Relaxed crystal structures

BeSiN2 (Pmc21), relaxed in r2SCAN:
{"group": "Pmc2_1", "cell": {"a": 2.866, "b": 4.962, "c": 4.67}, "sites": [["Be", "2a", 0, 0.167, 0], ["Si", "2b", 0.5, 0.3301, 0.5007], ["N", "2a", 0, 0.1663, 0.3795], ["N", "2b", 0.5, 0.3379, 0.8753]]}

BeSiN2 (Pmc21), relaxed in r2SCAN:
{"group": "Pmc2_1", "cell": {"a": 2.867, "b": 4.952, "c": 9.342}, "sites": [["Be", "2a", 0, 0.001, 0], ["Be", "2a", 0, 0.3356, 0.2503], ["Si", "2b", 0.5, 0.501, -0.0001], ["Si", "2b", 0.5, 0.8383, 0.2508], ["N", "2a", 0, 0.0027, 0.1895], ["N", "2a", 0, 0.3353, 0.4387], ["N", "2b", 0.5, 0.5051, 0.1869], ["N", "2b", 0.5, 0.8308, 0.438]]}

BeGeN2 (Pbam), relaxed in r2SCAN:
{"group": "Pbam", "cell": {"a": 4.903, "b": 10.208, "c": 2.978}, "sites": [["Be", "4g", 0.8417, 0.0854, 0], ["Ge", "4h", 0.3433, 0.1632, 0.5], ["N", "4g", 0.2031, 0.0828, 0], ["N", "4h", 0.7246, 0.1613, 0.5]]}

BeSiN2 (Pbam), relaxed in r2SCAN:
{"group": "Pbam", "cell": {"a": 4.714, "b": 9.934, "c": 2.868}, "sites": [["Be", "4g", 0.8318, 0.0864, 0], ["Si", "4h", 0.3336, 0.1652, 0.5], ["N", "4g", 0.2098, 0.0869, 0], ["N", "4h", 0.7056, 0.1684, 0.5]]}

BeSiN2 (P-4m2), relaxed in r2SCAN:
{"group": "P-4m2", "cell": {"a": 2.868, "c": 4.024}, "sites": [["Be", "1a", 0, 0, 0], ["Si", "1c", 0.5, 0.5, 0.5], ["N", "2g", 0, 0.5, 0.252]]}
